Relaxed structures: V5GaGe2

One point defect at a time was put into V5GaGe2: V vacancy (6-fold site); Ge-on-V antisite (6-fold site); Ge-on-Ga antisite. The perfect cell has 32 atoms. Its lattice was held, and the atoms relaxed.

V5GaGe2 (C2/c), relaxed in r2SCAN:
{"group": "C2/c", "cell": {"a": 10.68, "b": 9.549, "c": 4.785, "beta": 116.61}, "sites": [["Ga", "4e", 0, 0.0001, 0.75], ["Ge", "8f", 0.1653, 0.3347, 0.6656], ["V", "4e", 0, 0.4999, 0.25], ["V", "8f", 0.0762, 0.2298, 0.0766], ["V", "8f", 0.2298, 0.0762, 0.7296]]}

V5GaGe2 (C2/c), relaxed in PBEsol:
{"group": "C2/c", "cell": {"a": 10.621, "b": 9.496, "c": 4.758, "beta": 116.61}, "sites": [["Ga", "4e", 0, 0, 0.25], ["Ge", "8f", 0.1654, 0.3346, 0.6654], ["V", "4e", 0, 0.5, 0.75], ["V", "8f", 0.0764, 0.2302, 0.0763], ["V", "8f", 0.2302, 0.0764, 0.7303]]}

A neutral V vacancy (6-fold site) in V5GaGe2 (C2/c), 32-atom cell, relaxed in r2SCAN:
{"group": "C2", "cell": {"a": 10.68, "b": 9.549, "c": 9.569, "beta": 116.61}, "sites": [["Ga", "2a", 0, 0.9998, 0], ["Ga", "2b", 0, 0.0034, 0.5], ["Ga", "4c", 0.0003, 0.9988, 0.2504], ["Ge", "4c", 0.1583, 0.3447, 0.9659], ["Ge", "4c", 0.1585, 0.6601, 0.1961], ["Ge", "4c", 0.164, 0.6625, 0.7073], ["Ge", "4c", 0.1644, 0.3328, 0.4602], ["V", "2b", 0, 0.4994, 0.5], ["V", "4c", 0.0017, 0.4986, 0.2476], ["V", "4c", 0.0762, 0.7721, 0.4136], ["V", "4c", 0.0777, 0.2265, 0.1674], ["V", "4c", 0.0792, 0.2299, 0.6697], ["V", "4c", 0.0808, 0.7729, 0.9135], ["V", "4c", 0.2261, 0.0826, 0.9891], ["V", "4c", 0.2275, 0.922, 0.7332], ["V", "4c", 0.2283, 0.9208, 0.2367], ["V", "4c", 0.2294, 0.0745, 0.4911]]}

A neutral V vacancy (6-fold site) in V5GaGe2 (C2/c), 32-atom cell, relaxed in PBEsol:
{"group": "C2", "cell": {"a": 10.621, "b": 9.496, "c": 9.516, "beta": 116.61}, "sites": [["Ga", "2a", 0, 0.0025, 0], ["Ga", "2b", 0, 0.9993, 0.5], ["Ga", "4c", 0.0008, 0.9994, 0.7507], ["Ge", "4c", 0.1578, 0.6597, 0.6939], ["Ge", "4c", 0.1578, 0.3455, 0.466], ["Ge", "4c", 0.1644, 0.6626, 0.2066], ["Ge", "4c", 0.1645, 0.3323, 0.9596], ["V", "2a", 0, 0.4987, 0], ["V", "4c", 0.0018, 0.4992, 0.7483], ["V", "4c", 0.0763, 0.7711, 0.9125], ["V", "4c", 0.0779, 0.2269, 0.6668], ["V", "4c", 0.0798, 0.23, 0.1695], ["V", "4c", 0.0817, 0.7732, 0.4126], ["V", "4c", 0.2257, 0.0832, 0.4898], ["V", "4c", 0.2274, 0.9217, 0.2338], ["V", "4c", 0.2289, 0.9203, 0.7369], ["V", "4c", 0.2304, 0.0746, 0.9927]]}

A neutral Ge-on-V antisite (6-fold site) in V5GaGe2 (C2/c), 32-atom cell, relaxed in r2SCAN:
32
Lattice="-4.7743 -4.7743 -2.3923 4.7743 -4.7743 -2.3923 0 0 9.5693" pbc="T T T"
Ge -1.64 -6.386 -2.483
V 0.71 -7.338 -2.377
V 2.574 -5.495 -2.365
Ga -0.001 -9.537 -1.199
Ga -4.773 -4.774 -1.196
Ge 0.016 -4.774 -1.196
V -0.745 -7.342 -0.037
V -2.588 -5.529 -0.023
V 2.574 -4.054 -0.027
V 0.71 -2.211 -0.015
Ge 1.634 -6.422 0.103
Ge -1.64 -3.162 0.091
V -0.004 -4.786 1.217
V 0.728 -7.361 2.433
Ge -1.578 -6.377 2.389
V 2.583 -5.495 2.416
V -2.568 -4.09 2.413
Ge 1.585 -3.206 2.388
V -0.696 -2.193 2.404
Ga -4.773 -4.774 3.589
V -0.006 -4.774 3.589
V 0.728 -2.188 4.744
V -0.696 -7.355 4.773
Ge 1.585 -6.343 4.789
V -2.568 -5.458 4.764
V 2.583 -4.054 4.761
Ge -1.578 -3.172 4.788
V -0.004 -4.762 5.96
Ge 1.634 -3.126 7.074
V -2.588 -4.02 7.2
V -0.745 -2.207 7.214
Ga -0.001 -0.012 8.376

A neutral Ge-on-V antisite (6-fold site) in V5GaGe2 (C2/c), 32-atom cell, relaxed in PBEsol:
32
Lattice="-4.748 -4.748 -2.3789 4.748 -4.748 -2.3789 0 0 9.5156" pbc="T T T"
Ge -1.627 -6.352 -2.469
V 0.708 -7.303 -2.367
V 2.559 -5.465 -2.358
Ga 0 -9.49 -1.192
Ga -4.747 -4.748 -1.189
Ge 0.014 -4.748 -1.189
V -0.739 -7.306 -0.032
V -2.57 -5.495 -0.022
V 2.559 -4.03 -0.021
V 0.708 -2.193 -0.012
Ge 1.622 -6.384 0.099
Ge -1.627 -3.144 0.09
V -0.003 -4.758 1.219
V 0.723 -7.315 2.408
Ge -1.574 -6.343 2.376
V 2.566 -5.463 2.396
V -2.553 -4.063 2.394
Ge 1.579 -3.182 2.378
V -0.696 -2.185 2.386
V -0.006 -4.748 3.568
V -2.553 -5.433 4.742
V 2.566 -4.033 4.741
V 0.723 -2.181 4.729
V -0.696 -7.31 4.75
Ge 1.579 -6.314 4.759
Ge -1.574 -3.153 4.761
V -0.003 -4.738 5.918
Ga 0 0 5.947
Ge 1.622 -3.112 7.038
V -2.57 -4.001 7.158
V -0.739 -2.19 7.169
Ga 0 -0.006 8.329

A neutral Ge-on-Ga antisite in V5GaGe2 (C2/c), 32-atom cell, relaxed in r2SCAN:
32
Lattice="-4.7743 -4.7743 -2.3923 4.7743 -4.7743 -2.3923 0 0 9.5693" pbc="T T T"
V 0.721 -7.365 -2.383
Ge -1.583 -6.351 -2.392
V 2.575 -5.503 -2.387
Ga -4.774 -4.773 -1.216
V 0.001 -4.774 -1.194
V -0.721 -7.367 -0.008
Ge 1.58 -6.356 0.001
V -2.591 -5.494 0.011
V 2.591 -4.054 0.008
Ge -1.577 -3.19 -0.001
V 0.729 -2.199 0.005
V 0 -4.774 1.196
V 0.729 -7.35 2.387
Ge -1.577 -6.358 2.394
V 2.591 -5.495 2.384
V -2.591 -4.055 2.381
Ge 1.58 -3.192 2.392
V -0.721 -2.182 2.401
V 0.001 -4.774 3.586
Ge -0.001 0 3.589
V -0.728 -7.348 4.788
Ge 1.58 -6.354 4.785
V -2.575 -5.504 4.781
V 2.575 -4.046 4.779
Ge -1.583 -3.198 4.785
V 0.721 -2.184 4.775
V -0.001 -4.774 5.981
Ga 0.001 -0.001 6.001
V -2.575 -4.045 7.181
Ge 1.58 -3.195 7.176
V -0.728 -2.2 7.174
Ga -0.001 0 8.373

A neutral Ge-on-Ga antisite in V5GaGe2 (C2/c), 32-atom cell, relaxed in PBEsol:
32
Lattice="-4.748 -4.748 -2.3789 4.748 -4.748 -2.3789 0 0 9.5156" pbc="T T T"
V 0.719 -7.322 -2.37
Ge -1.575 -6.317 -2.379
V 2.557 -5.475 -2.375
Ga -4.748 -4.747 -1.21
V 0 -4.748 -1.188
V -0.719 -7.323 -0.008
Ge 1.573 -6.322 0
V -2.574 -5.466 0.01
V 2.574 -4.029 0.007
Ge -1.57 -3.172 0
V 0.727 -2.19 0.004
V 0 -4.748 1.189
V 0.727 -7.306 2.375
Ge -1.57 -6.324 2.379
V 2.574 -5.467 2.372
V -2.574 -4.03 2.369
Ge 1.573 -3.174 2.378
V -0.719 -2.173 2.387
V 0 -4.748 3.566
Ge -0.001 0 3.568
V 0.719 -2.174 4.749
V -0.726 -7.305 4.76
Ge 1.573 -6.32 4.758
V -2.558 -5.475 4.754
V 2.557 -4.021 4.754
Ge -1.575 -3.178 4.757
V 0 -4.748 5.947
Ga 0 -0.001 5.968
V -2.558 -4.021 7.14
Ge 1.573 -3.176 7.137
V -0.726 -2.191 7.134
Ga 0 0 8.326
